Relaxed structures from a DFT study of these cases:
- an O vacancy with added N near the interface of amorphous HfO2 on amorphous In2O3
- an O vacancy near the interface of amorphous HfO2 on amorphous In2O3

They can include metastable forms and reference structures, such as a clean host or a free molecule. Learned potentials proposed many of the starting structures, and made any amorphous part.

A periodic cell (Hf40In52NO157, charge +2, net moment 1 μB), relaxed in r2SCAN:
250
Lattice="11 0 0 0 11 0 0 0 26.2338" pbc="T T T"
Hf 7.713 8.091 0.205
Hf 5.604 5.412 0.303
O 9.524 7.1 0.253
O 5.834 9.431 0.259
O 10.992 4.534 0.371
In 1.815 5.642 0.529
O 3.905 6.384 0.477
O 1.031 0.794 0.585
In 9.82 0.203 0.674
O 7.704 0.864 0.771
O 2.698 3.643 0.99
O 2.773 9.641 1.122
In 5.695 0.314 1.4
In 0.729 2.882 1.418
In 4.29 8.235 1.352
O 3.751 1.243 1.596
O 6.484 7.117 1.576
O 8.658 9.323 1.629
O 9.868 1.98 1.928
In 10.738 8.286 1.871
O 1.526 7.187 2.023
In 7.881 2.849 2.057
O 5.576 4.562 2.089
In 2.091 0.127 2.461
O 6.066 1.982 2.66
In 4.172 3.044 2.691
O 0.938 4.699 2.882
O 0.19 10.127 3.032
O 8.165 4.686 3.153
O 5.588 10.156 3.234
O 1.314 1.927 3.305
In 7.489 9.25 3.304
In 6.31 6.015 3.441
O 4.294 7.44 3.36
In 10.107 5.343 3.593
In 2.356 6.411 3.738
O 10.017 7.447 3.7
In 10.241 1.48 3.98
O 8.205 2.007 4.11
O 3.476 4.514 4.128
O 7.118 7.627 4.428
O 2.646 10.565 4.516
In 6.294 0.954 4.614
In 1.57 3.583 4.631
O 4.3 2.013 4.657
In 4.221 9.048 4.804
O 10.394 3.461 4.885
O 7.88 10.454 4.937
In 0.752 9.571 5.011
O 2.227 8.038 5.187
In 8.115 3.73 5.334
O 6.306 5.086 5.398
O 1.274 5.592 5.507
In 8.882 7.567 5.575
O 10.697 0.467 5.714
O 9.173 5.546 5.665
In 4.74 3.726 5.823
O 5.063 10.695 6.137
In 3.178 0.876 6.155
O 6.649 2.455 6.233
O 1.817 2.579 6.439
O 10.321 8.878 6.449
O 4.561 7.941 6.625
In 8.963 10.556 6.675
In 10.759 4.862 6.845
In 2.589 6.747 6.908
O 7.543 7.929 7.141
O 4.098 5.221 7.202
In 5.944 6.371 7.187
O 4.184 2.358 7.486
In 0.307 1.633 7.569
O 9.783 3.164 7.664
O 1.861 10.943 7.653
In 5.655 9.413 7.851
In 6.016 1.478 7.966
O 1.477 5.042 8.112
O 7.377 10.823 8.085
O 10.086 0.136 8.409
O 1.55 7.735 8.407
In 2.927 3.665 8.527
O 9.802 6.027 8.463
O 7.177 5.198 8.614
In 0.412 9.43 8.556
O 4.683 10.991 9.037
In 8.171 7.275 9.053
O 5.914 7.74 9.086
O 1.496 2.204 9.39
In 9.002 4.032 9.421
In 0.602 6.23 9.557
O 9.618 8.822 9.622
In 2.68 0.41 9.652
O 6.48 2.344 9.776
In 8.604 10.902 9.989
O 4.013 4.347 10.109
In 6.04 4.404 10.202
O 1.377 9.994 10.439
O 9.397 1.924 10.632
O 10.678 4.612 10.568
O 6.656 10.052 10.881
In 5.511 0.843 10.976
In 0.398 2.745 11.17
O 3.582 7.449 11.245
O 7.921 7.385 11.16
In 5.673 8.036 11.15
O 7.908 4.33 11.288
O 3.536 1.176 11.44
O 0.598 7.107 11.426
O 5.767 5.915 11.699
In 9.76 8.263 11.722
In 3.698 5.439 11.938
In 2.03 8.633 11.873
O 1.932 4.256 12.025
O 9.059 10.274 11.987
In 8.315 2.614 12.415
O 6.774 1.215 12.55
In 7.67 5.942 12.708
In 0.194 5.411 12.77
O 0.935 1.491 12.851
O 10.252 3.584 13.027
In 2.961 2.457 13.073
O 4.586 3.72 13.095
O 5.836 8.677 13.191
In 7.21 10.258 13.171
O 9.538 6.794 13.324
O 0.211 9.039 13.252
In 10.435 10.972 13.333
O 3.144 9.138 13.561
O 9.179 1.501 14.051
O 3.982 6.138 14.128
O 7.25 3.569 14.189
O 6.716 6.127 14.547
O 1.587 3.797 14.568
O 0.807 6.444 14.578
O 3.554 1.166 14.714
Hf 0.079 2.587 14.699
Hf 4.537 8.132 14.698
O 8.742 9.301 14.652
Hf 5.439 4.41 14.752
In 2.233 10.516 14.773
Hf 10.459 7.996 15.029
O 6.781 0.332 15.163
O 0.411 0.484 15.191
Hf 2.412 5.571 15.454
Hf 7.86 2.211 15.593
O 9.667 3.574 15.719
O 1.166 8.892 15.714
O 3.69 3.988 15.886
O 6.176 8.49 15.87
O 3.799 9.814 16.116
Hf 4.891 0.649 16.228
O 9.235 6.538 16.216
O 5.861 2.612 16.271
O 3.291 7.251 16.273
Hf 7.154 6.87 16.425
Hf 7.992 10.057 16.444
O 8.99 0.84 16.626
O 5.724 5.425 16.688
O 0.875 2.237 16.854
O 10.039 9.482 16.899
Hf 10.902 0.505 17.296
Hf 9.35 4.745 17.266
O 1.694 5.019 17.314
Hf 2.625 3.124 17.397
Hf 2.269 8.59 17.354
O 8.002 3.234 17.486
O 6.194 10.714 17.533
O 3.595 1.198 17.747
O 7.874 8.381 17.756
Hf 6.214 4.022 17.978
O 0.59 7.524 18.047
O 1.508 10.503 18.046
O 7.647 5.634 18.229
O 4.339 3.576 18.5
O 10.544 4.497 18.798
O 3.167 6.601 18.801
Hf 9.879 8.602 18.787
O 8.505 10.411 18.804
Hf 6.615 9.64 19.137
O 10.478 1.386 19.158
Hf 1.081 5.85 19.207
O 3.194 9.023 19.21
O 5.883 7.787 19.348
Hf 3.041 0.034 19.451
O 2.03 3.267 19.453
N 3.097 5.813 19.916
O 9.085 7.138 19.883
O 4.995 10.566 20.008
O 6.155 4.392 20.073
Hf 0.151 3.006 20.224
Hf 7.182 6.333 20.211
O 10.454 9.807 20.278
Hf 9.018 0.537 20.448
Hf 4.062 3.516 20.481
Hf 4.092 7.592 20.491
O 7.222 1.699 20.59
O 0.549 7.373 20.585
O 3.695 1.57 20.783
O 7.258 10.165 21.059
O 0.323 4.884 21.15
O 1.891 10.733 21.179
O 9.516 2.456 21.346
O 8.464 5.069 21.281
O 5.519 6.619 21.489
Hf 5.686 0.687 21.608
Hf 0.87 9.037 21.701
Hf 7.451 3.419 21.805
Hf 9.917 6.491 21.834
O 1.051 2.416 22.004
O 3.165 4.5 21.964
O 7.836 7.524 21.988
O 2.842 8.017 21.994
O 5.379 2.765 22.125
O 9.349 0.076 22.392
O 10.043 8.473 22.624
O 4.236 10.866 22.749
Hf 2.457 1.005 22.857
Hf 8.07 9.49 22.88
Hf 1.318 4.398 23.034
O 6.461 4.724 23.157
O 0.685 6.423 23.163
Hf 10.209 1.74 23.332
Hf 6.508 6.743 23.373
O 6.777 0.261 23.497
O 8.181 2.709 23.517
Hf 4.451 4.322 23.586
O 6.175 8.774 23.626
O 2.978 2.748 23.841
O 1.2 9.001 23.784
O 0.8 0.561 23.861
O 9.245 6.242 23.878
O 4.569 6.368 23.907
O 10.722 3.632 23.983
Hf 2.649 7.268 23.985
O 2.515 5.18 24.481
Hf 5.032 10.24 24.545
Hf 10.488 7.836 24.674
O 8.595 8.955 24.788
O 3.136 0.364 24.884
O 3.544 8.841 24.935
O 9.345 1.092 25.06
Hf 7.415 1.751 25.133
In 9.385 4.736 25.335
O 6.922 6.486 25.387
O 4.99 3.81 25.475
O 5.481 1.071 25.577
O 1.291 7.328 25.576
Hf 1.778 10.035 25.569
In 3.529 2.193 25.883
O 7.809 3.592 26.2
O 10.868 9.452 26.22

A periodic cell (Hf40In52NO157, charge +1), relaxed in r2SCAN:
250
Lattice="11 0 0 0 11 0 0 0 26.2338" pbc="T T T"
Hf 7.705 8.096 0.189
Hf 5.635 5.394 0.303
O 9.516 7.11 0.25
O 5.821 9.428 0.27
O 10.975 4.549 0.392
In 1.825 5.638 0.485
O 3.93 6.361 0.481
O 1.028 0.807 0.584
In 9.812 0.206 0.665
O 7.697 0.873 0.765
O 2.692 3.64 0.999
O 2.759 9.64 1.116
In 4.267 8.226 1.321
In 5.691 0.309 1.4
In 0.722 2.887 1.418
O 3.746 1.238 1.602
O 6.516 7.099 1.579
O 8.653 9.333 1.62
O 9.863 1.978 1.929
In 10.739 8.278 1.851
In 7.873 2.845 2.047
O 1.527 7.17 2.006
O 5.583 4.551 2.098
In 2.082 0.124 2.453
O 6.063 1.975 2.663
In 4.171 3.041 2.689
O 0.937 4.689 2.897
O 0.191 10.116 3.032
O 8.166 4.674 3.159
O 5.594 10.159 3.246
O 1.307 1.921 3.308
O 4.295 7.439 3.341
In 7.49 9.239 3.294
In 6.308 6.015 3.439
In 10.106 5.339 3.586
In 2.357 6.399 3.721
O 10.011 7.443 3.687
In 10.238 1.472 3.978
O 8.203 1.995 4.106
O 3.476 4.509 4.131
O 7.111 7.627 4.433
O 2.649 10.557 4.514
In 6.298 0.943 4.611
In 1.569 3.575 4.635
O 4.3 2.008 4.659
In 4.228 9.04 4.793
O 10.389 3.452 4.891
O 7.892 10.439 4.933
In 0.757 9.56 5.004
O 2.233 8.025 5.174
In 8.115 3.726 5.323
O 6.307 5.082 5.397
O 1.274 5.586 5.508
In 8.883 7.564 5.567
O 10.703 0.459 5.713
O 9.175 5.544 5.661
In 4.743 3.718 5.822
O 5.069 10.69 6.137
In 3.182 0.867 6.153
O 6.651 2.45 6.229
O 1.82 2.567 6.438
O 10.329 8.867 6.443
O 4.568 7.935 6.617
In 8.972 10.545 6.673
In 10.758 4.854 6.844
In 2.593 6.735 6.898
O 7.553 7.922 7.142
O 4.102 5.215 7.2
In 5.949 6.363 7.19
O 4.188 2.35 7.486
In 0.313 1.622 7.572
O 9.79 3.152 7.665
O 1.867 10.932 7.654
In 5.665 9.404 7.849
In 6.02 1.467 7.961
O 1.482 5.027 8.108
O 7.385 10.816 8.076
O 10.094 0.122 8.41
O 1.555 7.72 8.397
In 2.933 3.655 8.533
O 9.812 6.017 8.461
O 7.185 5.187 8.61
In 0.422 9.418 8.561
O 4.69 10.979 9.032
In 8.184 7.263 9.053
O 5.92 7.728 9.082
O 1.503 2.191 9.39
In 9.011 4.011 9.425
In 0.614 6.215 9.558
O 9.631 8.809 9.624
In 2.69 0.399 9.655
O 6.484 2.334 9.768
In 8.611 10.889 9.994
O 4.024 4.35 10.102
In 6.049 4.393 10.202
O 1.395 9.975 10.437
O 9.404 1.915 10.626
O 10.688 4.596 10.562
O 6.675 10.043 10.861
In 5.525 0.829 10.976
In 5.687 8.026 11.15
In 0.408 2.734 11.18
O 3.594 7.439 11.239
O 7.934 7.372 11.155
O 7.918 4.315 11.284
O 3.551 1.174 11.432
O 0.611 7.096 11.421
O 5.782 5.905 11.693
In 9.774 8.248 11.731
In 3.714 5.428 11.945
In 2.045 8.619 11.884
O 1.942 4.251 12.014
O 9.076 10.258 11.991
In 8.333 2.604 12.422
O 6.799 1.196 12.537
In 7.688 5.928 12.706
O 0.942 1.474 12.848
In 0.208 5.399 12.775
O 10.266 3.572 13.026
In 2.969 2.441 13.085
O 4.603 3.699 13.084
O 5.854 8.673 13.178
In 7.231 10.248 13.188
O 9.553 6.777 13.32
O 0.236 9.019 13.26
In 10.448 10.947 13.351
O 3.162 9.128 13.562
O 9.2 1.49 14.054
O 4.01 6.121 14.116
O 7.27 3.551 14.18
O 6.742 6.109 14.542
O 1.607 3.77 14.551
O 0.827 6.432 14.569
O 3.566 1.138 14.703
Hf 0.094 2.566 14.71
Hf 5.457 4.397 14.746
Hf 4.555 8.124 14.704
O 8.783 9.3 14.655
In 2.251 10.48 14.812
Hf 10.494 7.988 15.054
O 6.806 0.318 15.153
O 0.425 0.458 15.195
Hf 2.429 5.557 15.455
Hf 7.883 2.203 15.602
O 9.687 3.567 15.725
O 1.194 8.865 15.749
O 6.215 8.474 15.848
O 3.708 3.976 15.87
O 3.847 9.79 16.106
Hf 4.905 0.633 16.224
O 9.266 6.529 16.22
O 3.304 7.245 16.24
O 5.886 2.599 16.258
Hf 7.184 6.854 16.425
Hf 8.005 10.04 16.456
O 9.005 0.826 16.629
O 5.749 5.409 16.674
O 0.881 2.214 16.837
O 10.05 9.471 16.917
Hf 10.916 0.483 17.308
Hf 9.383 4.74 17.285
O 1.672 4.985 17.275
Hf 2.626 3.113 17.384
Hf 2.306 8.529 17.416
O 8.024 3.227 17.493
O 6.211 10.694 17.516
O 3.586 1.173 17.711
O 7.882 8.365 17.756
Hf 6.229 4.01 17.971
O 1.517 10.478 18.046
O 0.61 7.52 18.052
O 7.667 5.628 18.227
O 4.366 3.502 18.463
O 3.182 6.543 18.73
O 10.574 4.512 18.814
Hf 9.903 8.587 18.808
O 8.491 10.399 18.813
Hf 6.597 9.633 19.146
O 10.468 1.391 19.152
Hf 1.189 5.862 19.236
O 3.213 9.052 19.238
O 5.853 7.787 19.347
O 2.018 3.215 19.421
Hf 3.042 0.067 19.451
O 9.045 7.167 19.902
O 5.013 10.675 19.942
N 3.122 5.683 20.006
O 6.143 4.407 20.054
Hf 0.147 3.021 20.215
Hf 7.149 6.351 20.201
O 10.453 9.827 20.277
Hf 9.008 0.543 20.444
Hf 4.041 3.618 20.433
Hf 3.994 7.492 20.444
O 7.223 1.722 20.596
O 0.509 7.392 20.564
O 3.669 1.612 20.803
O 7.228 10.179 21.065
O 0.319 4.887 21.172
O 1.88 10.746 21.181
O 9.516 2.462 21.346
O 8.447 5.082 21.277
O 5.489 6.605 21.48
Hf 5.649 0.742 21.576
Hf 0.867 9.047 21.698
Hf 7.444 3.437 21.813
Hf 9.905 6.498 21.817
O 1.038 2.43 22.014
O 3.137 4.497 22.008
O 7.807 7.534 21.999
O 2.801 8.033 21.987
O 5.375 2.802 22.126
O 9.336 0.083 22.39
O 10.027 8.477 22.615
O 4.24 10.876 22.737
Hf 2.458 1.025 22.833
Hf 8.053 9.499 22.875
Hf 1.303 4.407 23.041
O 6.46 4.736 23.182
O 0.684 6.443 23.158
Hf 10.212 1.745 23.321
Hf 6.455 6.761 23.349
O 6.772 0.285 23.515
O 8.183 2.73 23.523
Hf 4.445 4.315 23.585
O 6.169 8.79 23.646
O 1.179 9.015 23.781
O 0.801 0.57 23.853
O 2.978 2.748 23.858
O 9.262 6.241 23.879
O 4.529 6.37 23.888
O 10.72 3.625 24.007
Hf 2.628 7.277 23.96
O 2.483 5.189 24.512
Hf 5.02 10.259 24.533
Hf 10.477 7.84 24.66
O 8.598 8.972 24.786
O 3.132 0.365 24.876
O 3.533 8.844 24.928
O 9.339 1.099 25.056
Hf 7.406 1.743 25.113
In 9.377 4.732 25.331
O 6.902 6.507 25.369
O 4.979 3.811 25.483
O 5.47 1.074 25.589
O 1.284 7.351 25.573
Hf 1.769 10.038 25.551
In 3.518 2.19 25.886
O 7.783 3.614 26.205
O 10.864 9.463 26.224

A periodic cell (Hf40In52NO157, charge +3), relaxed in r2SCAN:
250
Lattice="11 0 0 0 11 0 0 0 26.2338" pbc="T T T"
O 6.048 9.558 0.004
Hf 5.331 5.566 0.119
O 3.553 6.473 0.294
O 9.503 7.187 0.343
Hf 7.582 8.106 0.284
O 0.941 0.775 0.523
O 10.784 4.492 0.477
In 9.739 0.138 0.719
O 7.66 0.826 0.78
In 1.59 5.614 0.834
O 2.565 3.652 0.89
O 2.741 9.786 1.089
In 5.619 0.337 1.339
In 0.647 2.772 1.265
O 3.696 1.321 1.514
O 6.038 7.32 1.473
In 3.862 8.135 1.514
O 8.599 9.326 1.664
O 9.803 1.936 1.912
O 5.344 4.699 1.937
In 10.699 8.327 1.869
In 7.837 2.857 1.997
O 1.657 7.432 2.1
In 2.06 0.197 2.462
O 6.001 2.049 2.59
In 4.109 3.1 2.634
O 0.936 4.929 2.856
O 0.127 10.191 2.986
O 8.035 4.734 3.053
O 1.259 2.014 3.21
O 5.476 10.229 3.188
In 6.123 6.073 3.346
In 7.369 9.362 3.309
In 9.986 5.344 3.498
O 4.198 7.434 3.509
O 10.137 7.436 3.721
In 2.221 6.494 3.879
In 10.174 1.533 3.963
O 8.133 2.08 4.083
O 3.406 4.541 4.104
O 7.199 7.592 4.228
O 2.562 10.613 4.494
In 6.206 1.035 4.578
O 4.234 2.048 4.615
In 1.516 3.627 4.578
O 10.364 3.534 4.744
In 4.118 9.105 4.875
O 7.773 10.534 4.937
In 0.664 9.621 4.987
In 7.984 3.813 5.265
O 6.202 5.151 5.319
O 2.142 8.119 5.301
In 8.859 7.574 5.509
O 9.119 5.546 5.63
O 1.269 5.597 5.574
O 10.629 0.509 5.683
In 4.651 3.771 5.798
In 3.114 0.924 6.142
O 4.982 10.727 6.121
O 6.562 2.523 6.207
O 1.74 2.595 6.376
O 10.242 8.918 6.415
O 4.524 7.973 6.66
In 8.903 10.592 6.658
In 10.713 4.893 6.838
In 2.569 6.779 6.987
O 7.513 7.917 7.069
O 4.075 5.25 7.222
In 5.92 6.39 7.18
O 4.12 2.39 7.468
In 0.279 1.659 7.576
O 9.775 3.188 7.651
O 1.817 10.979 7.651
In 5.617 9.457 7.859
In 5.968 1.527 7.951
O 1.45 5.06 8.135
O 7.325 10.861 8.053
O 10.04 0.165 8.39
O 9.78 6.033 8.458
O 1.507 7.766 8.451
In 2.907 3.698 8.558
O 7.16 5.211 8.598
In 0.381 9.47 8.553
O 4.657 0.029 9.034
In 8.162 7.304 9.013
O 5.939 7.778 9.068
O 1.48 2.228 9.397
In 8.995 4.028 9.431
In 0.564 6.242 9.573
O 9.601 8.844 9.605
In 2.663 0.439 9.66
O 6.474 2.359 9.763
In 8.584 10.926 9.987
O 4.013 4.345 10.13
In 6.041 4.419 10.2
O 1.35 10.027 10.438
O 9.396 1.948 10.637
O 10.664 4.624 10.593
O 6.675 10.087 10.849
In 5.518 0.865 10.984
O 7.94 7.4 11.134
In 5.687 8.058 11.131
In 0.4 2.762 11.196
O 3.598 7.455 11.185
O 7.904 4.328 11.299
O 3.541 1.185 11.449
O 0.597 7.119 11.438
O 5.779 5.942 11.676
In 9.769 8.283 11.715
In 2.047 8.636 11.822
In 3.713 5.46 11.942
O 9.085 10.291 11.984
O 1.942 4.269 12.072
In 8.335 2.623 12.445
O 6.79 1.218 12.565
In 7.684 5.971 12.676
In 0.196 5.427 12.796
O 0.949 1.502 12.868
In 2.984 2.471 13.084
O 10.278 3.586 13.063
O 4.634 3.713 13.074
O 5.88 8.7 13.16
In 7.25 10.275 13.185
O 9.548 6.815 13.328
O 0.235 9.041 13.274
In 10.466 10.97 13.344
O 3.156 9.107 13.501
O 9.219 1.494 14.078
O 4.002 6.133 14.097
O 7.307 3.538 14.225
O 6.729 6.11 14.514
O 1.606 3.796 14.64
O 0.824 6.433 14.615
O 3.533 1.221 14.746
Hf 0.115 2.576 14.724
Hf 5.489 4.381 14.735
Hf 4.59 8.17 14.678
O 8.782 9.339 14.658
In 2.295 10.482 14.748
Hf 10.487 8.004 15.031
O 6.832 0.337 15.215
O 0.478 0.459 15.213
Hf 2.483 5.581 15.429
Hf 7.93 2.195 15.638
O 9.728 3.568 15.768
O 6.281 8.495 15.832
O 1.217 8.867 15.757
O 3.742 3.972 15.87
O 3.99 9.845 15.893
Hf 4.912 0.651 16.222
O 9.243 6.535 16.216
O 3.346 7.27 16.227
O 5.924 2.617 16.284
Hf 7.184 6.836 16.39
Hf 8.006 10.034 16.464
O 9.081 0.797 16.652
O 5.768 5.402 16.668
O 0.945 2.19 16.933
O 10.042 9.388 16.901
Hf 10.991 0.408 17.28
Hf 9.398 4.763 17.3
Hf 2.674 3.155 17.389
O 1.897 5.113 17.383
Hf 2.213 8.398 17.415
O 8.074 3.214 17.531
O 6.174 10.737 17.598
O 3.593 1.116 17.794
O 7.804 8.328 17.81
Hf 6.27 3.996 17.954
O 0.501 7.388 18.115
O 7.662 5.617 18.244
O 1.544 10.312 18.153
O 4.402 3.52 18.481
O 3.935 9.038 18.494
O 10.647 4.5 18.773
Hf 9.845 8.529 18.802
O 8.513 10.352 18.776
O 2.973 7.031 19.119
Hf 6.594 9.555 19.114
O 10.579 1.293 19.153
Hf 1.254 5.836 19.314
Hf 3.136 10.837 19.417
O 2.104 3.512 19.472
N 3.265 8.347 19.643
O 5.995 7.757 19.742
O 9.138 7.035 19.902
Hf 0.195 2.975 20.148
O 6.222 4.297 20.077
Hf 7.211 6.228 20.255
O 10.461 9.698 20.31
Hf 9.089 0.46 20.398
Hf 4.166 3.389 20.446
O 4.961 10.187 20.367
O 7.26 1.616 20.584
O 3.777 1.447 20.659
O 0.646 7.291 20.719
O 7.339 10.117 21.002
O 0.374 4.84 21.14
O 1.985 10.6 21.178
O 9.571 2.406 21.297
O 8.54 4.983 21.31
Hf 4.712 8.123 21.444
Hf 5.786 0.606 21.662
O 3.248 4.561 21.742
O 5.558 6.358 21.737
Hf 7.53 3.337 21.787
Hf 9.957 6.43 21.849
Hf 0.95 8.939 21.788
O 1.101 2.349 21.909
O 7.894 7.454 21.985
O 5.438 2.72 22.124
O 2.925 7.884 22.301
O 9.385 0.013 22.358
O 10.072 8.431 22.688
Hf 2.499 0.994 22.784
Hf 8.124 9.43 22.788
O 4.246 10.894 22.758
Hf 1.383 4.346 22.958
O 5.877 8.703 23.127
O 6.643 4.646 23.239
Hf 10.236 1.658 23.31
O 0.556 6.28 23.271
Hf 4.542 4.403 23.442
O 6.81 0.128 23.473
O 8.262 2.588 23.49
Hf 6.824 6.614 23.55
O 3.027 2.775 23.675
O 0.85 0.457 23.796
O 9.098 6.142 23.883
O 1.198 8.852 23.913
O 10.834 3.518 23.993
O 2.682 5.16 24.243
O 4.844 6.33 24.257
Hf 2.673 7.202 24.291
O 8.249 8.625 24.646
Hf 4.997 10.223 24.565
Hf 10.438 7.724 24.742
O 3.14 0.416 24.852
O 9.365 0.93 25.021
Hf 7.443 1.643 25.116
O 3.528 8.886 25.059
In 9.348 4.568 25.239
O 4.956 3.84 25.37
O 5.467 1.103 25.501
Hf 1.704 10.154 25.51
O 7.057 6.322 25.591
O 1.133 7.086 25.664
In 3.558 2.281 25.779
O 7.862 3.406 26.126
O 10.8 9.439 26.139

A periodic cell (Hf40In52NO157, charge +4, net moment 1 μB), relaxed in HSE06:
250
Lattice="11 0 0 0 11 0 0 0 26.2338" pbc="T T T"
O 6.098 9.6 0.004
Hf 5.343 5.603 0.131
O 3.55 6.489 0.272
Hf 7.599 8.137 0.309
O 9.52 7.219 0.387
O 0.974 0.793 0.519
O 10.809 4.462 0.48
In 9.756 0.137 0.735
O 7.683 0.849 0.791
O 2.572 3.646 0.906
In 1.597 5.593 0.851
O 2.76 9.807 1.114
In 0.662 2.761 1.287
In 5.647 0.369 1.356
O 3.719 1.336 1.531
O 6.013 7.348 1.457
In 3.825 8.128 1.526
O 8.608 9.357 1.693
O 9.825 1.913 1.939
In 10.718 8.325 1.897
In 7.87 2.861 1.998
O 5.331 4.751 1.955
O 1.679 7.416 2.098
In 2.076 0.209 2.483
O 6.024 2.091 2.587
In 4.134 3.126 2.634
O 0.937 4.936 2.861
O 8.055 4.737 3.049
O 0.175 10.161 2.989
O 1.26 2.015 3.222
O 5.517 10.285 3.198
In 6.102 6.131 3.343
In 7.39 9.415 3.339
In 9.995 5.341 3.502
O 4.194 7.477 3.521
O 10.162 7.413 3.727
In 2.213 6.505 3.886
In 10.177 1.585 3.998
O 8.143 2.119 4.094
O 3.401 4.554 4.1
O 7.251 7.611 4.177
O 2.564 10.629 4.513
In 6.204 1.071 4.575
O 4.243 2.079 4.613
In 1.536 3.636 4.572
O 10.399 3.562 4.762
In 4.096 9.128 4.895
In 0.662 9.638 4.992
O 7.756 10.584 4.961
In 7.926 3.866 5.215
O 6.174 5.192 5.299
O 2.131 8.13 5.295
In 8.867 7.558 5.5
O 9.11 5.535 5.636
O 1.275 5.605 5.576
O 10.618 0.514 5.679
In 4.64 3.801 5.793
In 3.116 0.95 6.14
O 4.965 10.75 6.129
O 6.547 2.562 6.197
O 1.73 2.588 6.362
O 10.214 8.934 6.383
O 4.51 8.008 6.669
In 8.898 10.601 6.661
In 10.713 4.866 6.81
In 2.553 6.791 6.973
O 7.506 7.887 7.044
O 4.067 5.286 7.202
In 5.895 6.422 7.171
O 4.115 2.424 7.456
In 0.282 1.652 7.571
O 9.811 3.192 7.695
O 1.812 10.991 7.652
In 5.959 1.547 7.928
In 5.587 9.491 7.864
O 1.443 5.057 8.118
O 7.313 10.876 8.056
O 10.035 0.163 8.383
O 9.759 6.029 8.448
O 1.466 7.768 8.415
In 2.895 3.706 8.552
O 7.14 5.236 8.592
In 0.38 9.487 8.55
O 4.642 0.06 9.021
In 8.139 7.316 8.982
O 5.931 7.821 9.06
O 1.485 2.225 9.39
In 8.988 4.089 9.4
In 0.546 6.237 9.528
O 9.573 8.864 9.579
In 2.659 0.444 9.653
O 6.442 2.367 9.742
In 8.562 10.92 9.982
O 4.014 4.373 10.094
In 6.032 4.419 10.169
O 1.373 10.015 10.417
O 10.665 4.605 10.565
O 9.393 1.885 10.672
O 6.627 10.09 10.856
In 5.502 0.881 10.96
O 7.922 7.393 11.101
In 5.67 8.061 11.124
In 0.376 2.73 11.156
O 3.588 7.463 11.242
O 7.897 4.31 11.271
O 3.537 1.197 11.437
O 0.576 7.111 11.379
O 5.766 5.941 11.647
In 9.741 8.282 11.647
In 2.012 8.627 11.816
In 3.705 5.452 11.909
O 1.943 4.259 12.022
O 9.008 10.265 12.005
In 8.315 2.603 12.42
O 6.758 1.224 12.548
In 7.661 5.957 12.624
In 0.199 5.392 12.69
O 0.946 1.477 12.832
O 10.272 3.569 13.025
In 2.983 2.479 13.056
O 4.598 3.746 13.067
O 9.537 6.775 13.248
O 5.825 8.705 13.175
O 0.155 9.033 13.152
In 7.181 10.281 13.162
In 10.449 10.977 13.281
O 3.105 9.144 13.513
O 9.2 1.477 14.055
O 4 6.144 14.113
O 7.262 3.512 14.209
O 6.768 6.09 14.483
O 0.816 6.369 14.511
O 1.647 3.733 14.576
O 3.607 1.181 14.71
Hf 0.098 2.579 14.674
Hf 5.479 4.401 14.717
Hf 4.511 8.136 14.66
O 8.722 9.205 14.726
In 2.262 10.571 14.678
Hf 10.4 7.887 14.877
O 6.823 0.301 15.209
O 0.448 0.484 15.173
Hf 2.439 5.532 15.403
Hf 7.903 2.19 15.611
O 1.058 8.873 15.555
O 9.713 3.552 15.736
O 3.744 3.984 15.878
O 6.112 8.422 15.876
O 3.734 9.81 16.072
Hf 4.908 0.637 16.241
O 9.259 6.514 16.179
O 3.256 7.24 16.24
O 5.905 2.56 16.318
Hf 7.177 6.851 16.355
Hf 8.049 10.048 16.469
O 5.791 5.394 16.634
O 9.049 0.824 16.654
O 0.961 2.217 16.898
O 10.088 9.505 17.007
Hf 2.123 8.574 17.137
Hf 10.972 0.477 17.278
Hf 9.39 4.745 17.268
O 1.8 5.065 17.321
Hf 2.677 3.167 17.403
O 8.055 3.228 17.492
O 6.154 10.647 17.573
O 3.647 1.157 17.813
O 7.853 8.352 17.767
Hf 6.266 4.008 17.949
O 0.603 7.45 18.102
O 1.591 10.437 18.055
O 7.666 5.631 18.221
O 4.401 3.57 18.496
O 10.617 4.476 18.767
Hf 9.917 8.562 18.828
O 8.529 10.371 18.834
O 3.084 8.743 19.062
Hf 6.681 9.566 19.13
O 10.584 1.311 19.169
Hf 1.186 5.829 19.261
O 3.141 6.563 19.292
Hf 3.122 10.906 19.44
O 2.102 3.506 19.464
N 3.511 7.702 19.79
O 6.086 7.799 19.771
O 9.19 7.03 19.893
O 6.249 4.307 20.075
Hf 0.208 2.983 20.171
Hf 7.263 6.232 20.25
O 4.932 10.186 20.207
O 10.489 9.719 20.346
Hf 9.117 0.473 20.439
Hf 4.182 3.42 20.458
O 7.286 1.605 20.598
O 3.759 1.463 20.701
O 0.693 7.325 20.709
O 0.388 4.856 21.119
O 7.29 10.116 21.06
O 2.014 10.559 21.157
O 9.595 2.402 21.323
O 8.549 4.996 21.342
Hf 5.786 0.603 21.644
Hf 4.819 8.154 21.564
Hf 7.547 3.331 21.802
O 3.283 4.545 21.778
O 5.625 6.389 21.752
O 1.136 2.35 21.913
Hf 9.982 6.444 21.87
Hf 0.973 8.924 21.855
O 7.946 7.46 22.01
O 5.46 2.695 22.105
O 9.386 0.015 22.389
O 3.006 7.952 22.382
O 10.104 8.432 22.718
O 4.274 10.782 22.71
Hf 2.546 0.989 22.784
Hf 8.14 9.429 22.838
Hf 1.411 4.364 22.95
O 0.587 6.286 23.24
O 5.98 8.671 23.236
Hf 10.264 1.654 23.332
O 6.643 4.609 23.251
O 6.799 0.151 23.476
O 8.291 2.584 23.5
Hf 4.551 4.377 23.49
Hf 6.881 6.567 23.566
O 3.058 2.757 23.699
O 0.889 0.436 23.764
O 9.128 6.134 23.916
O 10.867 3.518 23.983
O 1.22 8.836 23.972
O 2.7 5.16 24.242
O 4.88 6.305 24.263
Hf 2.706 7.205 24.351
Hf 5.031 10.239 24.592
O 8.344 8.677 24.7
O 3.183 0.42 24.823
Hf 10.453 7.746 24.79
O 9.396 0.94 25.042
Hf 7.468 1.651 25.133
O 3.557 8.901 25.107
In 9.401 4.54 25.24
O 4.961 3.848 25.417
O 5.487 1.118 25.519
Hf 1.737 10.179 25.537
O 7.074 6.36 25.604
O 1.128 7.03 25.671
In 3.574 2.28 25.806
O 7.903 3.411 26.129
O 10.846 9.448 26.175
